Relaxed structures: I41/amd TiO2(112) on Cmc21 Ca3Ti2O7(100)

1 cell of TiO2(112) on 1 of Ca3Ti2O7(100), with [11-1] along [010]; the film is strained by +1.5% and −1.1% in the plane and −0.3% along its normal. The learned potential PET-MAD placed the film on the substrate, for up to three pairs of terminations. DFT then relaxed up to 6 Å on each side of the interface, with the rest of the substrate held and the rest of the film rigid, and the same atoms of each slab alone.

The interface (12 Ca, 60 O and 24 Ti atoms), relaxed in r2SCAN+rVV10:
96
Lattice="5.3996 0 0 0 5.4357 0 0 0 50.4" pbc="T T F"
O 3.705 0.065 6.677
O 1.698 2.784 6.677
Ca 1.457 0.459 6.888
Ca 3.951 3.181 6.889
O 5.151 1.801 8.3
O 0.252 4.52 8.301
Ti 4.054 0.261 8.533
Ti 1.35 2.978 8.531
O 2.455 1.294 8.833
O 2.946 4.013 8.834
Ca 1.363 0.009 10.495
O 4.432 0.291 10.48
Ca 4.04 2.73 10.496
O 0.969 3.008 10.481
O 2.491 1.343 12.105
O 2.909 4.061 12.105
Ti 4.052 0.228 12.399
Ti 1.348 2.946 12.399
O 5.189 1.768 12.637
O 0.211 4.486 12.637
Ca 1.393 0.407 14.111
Ca 4.006 3.125 14.111
O 3.713 0.103 14.306
O 1.687 2.821 14.306
O 1.013 0.103 16.339
O 4.387 2.821 16.339
Ca 4.093 0.407 16.533
Ca 1.306 3.125 16.533
O 2.489 1.768 18.007
O 2.911 4.486 18.007
Ti 1.352 0.228 18.245
Ti 4.048 2.946 18.245
O 5.191 1.343 18.54
O 0.209 4.061 18.54
Ca 4.07 0.064 20.247
O 1.736 0.322 20.165
Ca 1.282 2.685 20.198
O 3.612 2.948 20.169
O 0.179 4.047 21.754
O 5.227 1.418 21.914
Ti 4.019 2.944 21.921
Ti 1.346 0.187 22.24
O 2.983 4.477 22.345
O 2.603 1.771 22.503
O 0.934 5.341 23.927
Ca 4.067 0.404 24.114
Ca 1.604 3.148 24.103
O 3.471 3.962 25.155
O 5.39 2.169 25.395
O 2.66 1.477 25.549
Ti 3.813 2.779 26.417
Ti 1.173 1.405 26.721
O 4.796 1.379 27.631
O 2.028 2.723 27.579
O 1.378 5.311 27.775
O 4.1 4.078 27.883
Ti 5.064 0.006 28.833
Ti 2.414 4.072 28.93
O 3.357 0.011 29.836
O 0.713 4.079 29.857
O 2.749 2.713 30.23
O 0.035 1.33 30.256
Ti 3.717 1.348 31.203
Ti 1.016 2.716 31.202
O 1.999 1.355 32.174
O 4.706 2.696 32.187
O 1.326 4.088 32.545
O 4.031 5.426 32.556
Ti 5.015 4.066 33.53
Ti 2.314 5.434 33.528
O 3.297 4.073 34.5
O 0.604 5.414 34.513
O 2.624 1.37 34.872
O 5.329 2.708 34.883
Ti 0.913 1.348 35.856
Ti 3.612 2.716 35.855
O 4.595 1.355 36.827
O 1.902 2.696 36.84
O 3.922 4.088 37.198
O 1.227 5.426 37.209
Ti 2.211 4.066 38.183
Ti 4.91 5.434 38.181
O 3.207 0.016 39.145
O 0.505 4.048 39.14
O 5.278 1.35 39.515
O 2.579 2.722 39.52
Ti 3.546 1.427 40.487
Ti 0.846 2.638 40.488
O 1.893 1.371 41.526
O 4.594 2.697 41.527
O 3.969 0.044 41.747
O 1.27 4.026 41.744
Ti 4.805 4.279 42.749
Ti 2.105 5.224 42.748
O 3.298 4.169 43.743
O 0.597 5.337 43.742

The strained slab of I41/amd TiO2(112) alone (32 O and 16 Ti atoms), relaxed in r2SCAN+rVV10:
48
Lattice="5.3996 0 0 0 5.4357 0 0 0 32" pbc="T T F"
O 2.667 1.458 6.945
O 5.369 2.602 6.948
Ti 1.159 1.542 7.931
Ti 3.858 2.513 7.931
O 4.676 1.319 8.955
O 1.977 2.73 8.961
O 4.048 4.097 9.148
O 1.35 5.393 9.148
Ti 2.41 4.124 10.2
Ti 5.11 5.367 10.2
O 0.668 4.061 11.171
O 3.37 5.427 11.174
O 0.042 1.327 11.544
O 2.745 2.732 11.551
Ti 3.731 1.343 12.512
Ti 1.03 2.711 12.511
O 2.013 1.349 13.483
O 4.72 2.691 13.496
O 1.34 4.083 13.854
O 4.045 5.42 13.865
Ti 5.029 4.061 14.839
Ti 2.328 5.429 14.837
O 3.311 4.067 15.809
O 0.618 5.408 15.822
O 2.638 1.365 16.181
O 5.343 2.702 16.192
Ti 0.927 1.343 17.165
Ti 3.626 2.711 17.164
O 4.609 1.349 18.136
O 1.916 2.691 18.149
O 3.936 4.083 18.507
O 1.241 5.42 18.518
Ti 2.225 4.061 19.492
Ti 4.924 5.429 19.49
O 0.519 4.042 20.449
O 3.221 0.011 20.454
O 5.292 1.344 20.824
O 2.593 2.716 20.829
Ti 3.56 1.422 21.796
Ti 0.86 2.633 21.797
O 1.907 1.366 22.835
O 4.608 2.691 22.836
O 3.983 0.038 23.056
O 1.284 4.021 23.053
Ti 4.819 4.274 24.058
Ti 2.119 5.218 24.058
O 3.312 4.163 25.052
O 0.611 5.331 25.05
